Relaxed structures from a DFT study of the reaction SiHCl3(g) → SiHCl2* + Cl* (dissociative adsorption) at the two atoms of one dimer (bare Si and bare Si) on otherwise Br-covered Si(001)-2×1

They can include metastable forms and reference structures, such as a clean host or a free molecule. Learned potentials proposed many of the starting structures, and made any amorphous part.

A slab (Br14Cl3H33Si113), relaxed in r2SCAN+rVV10 with the first 64 atoms held:
163
Lattice="15.3748 0 0 0 15.3748 0 0 0 27.5" pbc="T T F"
H 1.922 0.789 6
H 5.766 0.789 6
H 9.609 0.789 6
H 13.453 0.789 6
H 1.922 3.055 6
H 5.766 3.055 6
H 9.609 3.055 6
H 13.453 3.055 6
H 1.922 4.633 6
H 5.766 4.633 6
H 9.609 4.633 6
H 13.453 4.633 6
H 1.922 6.899 6
H 5.766 6.899 6
H 9.609 6.899 6
H 13.453 6.899 6
H 1.922 8.476 6
H 5.766 8.476 6
H 9.609 8.476 6
H 13.453 8.476 6
H 1.922 10.742 6
H 5.766 10.742 6
H 9.609 10.742 6
H 13.453 10.742 6
H 1.922 12.32 6
H 5.766 12.32 6
H 9.609 12.32 6
H 13.453 12.32 6
H 1.922 14.586 6
H 5.766 14.586 6
H 9.609 14.586 6
H 13.453 14.586 6
Si 1.922 1.922 6.968
Si 5.766 1.922 6.968
Si 9.609 1.922 6.968
Si 13.453 1.922 6.968
Si 1.922 5.766 6.968
Si 5.766 5.766 6.968
Si 9.609 5.766 6.968
Si 13.453 5.766 6.968
Si 1.922 9.609 6.968
Si 5.766 9.609 6.968
Si 9.609 9.609 6.968
Si 13.453 9.609 6.968
Si 1.922 13.453 6.968
Si 5.766 13.453 6.968
Si 9.609 13.453 6.968
Si 13.453 13.453 6.968
Si 0 1.922 8.327
Si 3.844 1.922 8.327
Si 7.687 1.922 8.327
Si 11.531 1.922 8.327
Si 0 5.766 8.327
Si 3.844 5.766 8.327
Si 7.687 5.766 8.327
Si 11.531 5.766 8.327
Si 0 9.609 8.327
Si 3.844 9.609 8.327
Si 7.687 9.609 8.327
Si 11.531 9.609 8.327
Si 0 13.453 8.327
Si 3.844 13.453 8.327
Si 7.687 13.453 8.327
Si 11.531 13.453 8.327
Si 3.877 0 9.685
Si 7.661 0 9.686
Si 11.563 0 9.685
Si 15.345 0 9.683
Si 3.875 3.844 9.686
Si 7.654 3.842 9.682
Si 11.561 3.842 9.682
Si 15.338 3.846 9.688
Si 3.874 7.687 9.684
Si 7.661 7.687 9.682
Si 11.566 7.687 9.682
Si 15.342 7.687 9.683
Si 3.874 11.53 9.685
Si 7.654 11.533 9.681
Si 11.562 11.533 9.681
Si 15.338 11.529 9.688
Si 1.923 0 10.963
Si 9.613 0.001 10.97
Si 1.92 3.844 10.962
Si 9.606 3.838 10.956
Si 1.921 7.687 10.961
Si 9.612 7.687 10.959
Si 1.92 11.531 10.963
Si 9.607 11.537 10.953
Si 5.771 0.001 11.122
Si 13.455 0 11.119
Si 5.767 3.846 11.123
Si 13.445 3.852 11.128
Si 5.769 7.687 11.114
Si 13.456 7.687 11.122
Si 5.767 11.528 11.123
Si 13.445 11.522 11.128
Si 1.923 1.922 12.285
Si 9.616 1.925 12.29
Si 1.919 5.767 12.284
Si 9.641 5.759 12.273
Si 1.919 9.608 12.284
Si 9.643 9.616 12.269
Si 9.617 13.45 12.287
Si 1.923 13.453 12.285
Si 5.771 1.924 12.521
Si 13.455 1.922 12.515
Si 5.768 5.775 12.521
Si 13.424 5.774 12.531
Si 5.767 9.599 12.52
Si 13.423 9.6 12.53
Si 5.769 13.451 12.519
Si 13.454 13.451 12.515
Si 7.802 9.617 13.744
Si 0.094 1.923 13.767
Si 3.753 1.921 13.765
Si 7.787 1.928 13.775
Si 11.447 1.93 13.773
Si 0.081 5.763 13.756
Si 3.747 5.771 13.77
Si 7.801 5.754 13.751
Si 11.414 5.864 13.8
Si 11.413 9.506 13.8
Si 0.081 9.61 13.755
Si 3.747 9.604 13.771
Si 11.446 13.445 13.774
Si 0.094 13.452 13.766
Si 3.753 13.454 13.766
Si 7.786 13.453 13.769
Si 8.702 7.688 14.739
Si 10.858 3.885 14.95
Si 10.854 11.488 14.946
Si 0.714 0 14.974
Si 3.13 0 14.976
Si 8.41 0.001 14.978
Si 10.825 0 14.978
Si 0.716 3.848 14.974
Si 3.132 3.843 14.97
Si 8.442 3.849 14.972
Si 0.682 7.687 14.967
Si 3.103 7.687 14.984
Si 0.714 11.526 14.972
Si 3.129 11.531 14.971
Si 8.439 11.526 14.954
Si 11.012 7.685 15.295
Cl 7.506 7.663 16.915
Br 15.204 7.687 17.024
Br 3.859 0.002 17.075
Br 15.356 0 17.072
Br 0.017 3.844 17.083
Br 3.88 3.843 17.065
Br 7.706 3.902 17.078
Br 11.595 3.917 17.054
Br 3.84 7.688 17.091
Br 0.004 11.531 17.078
Br 3.868 11.532 17.071
Br 7.676 11.472 17.059
Br 11.573 11.451 17.064
Br 7.674 15.367 17.077
Br 11.546 15.371 17.082
H 9.787 9.227 17.844
Si 8.884 8.235 18.421
Cl 9.831 6.575 19.04
Cl 7.715 8.978 19.891
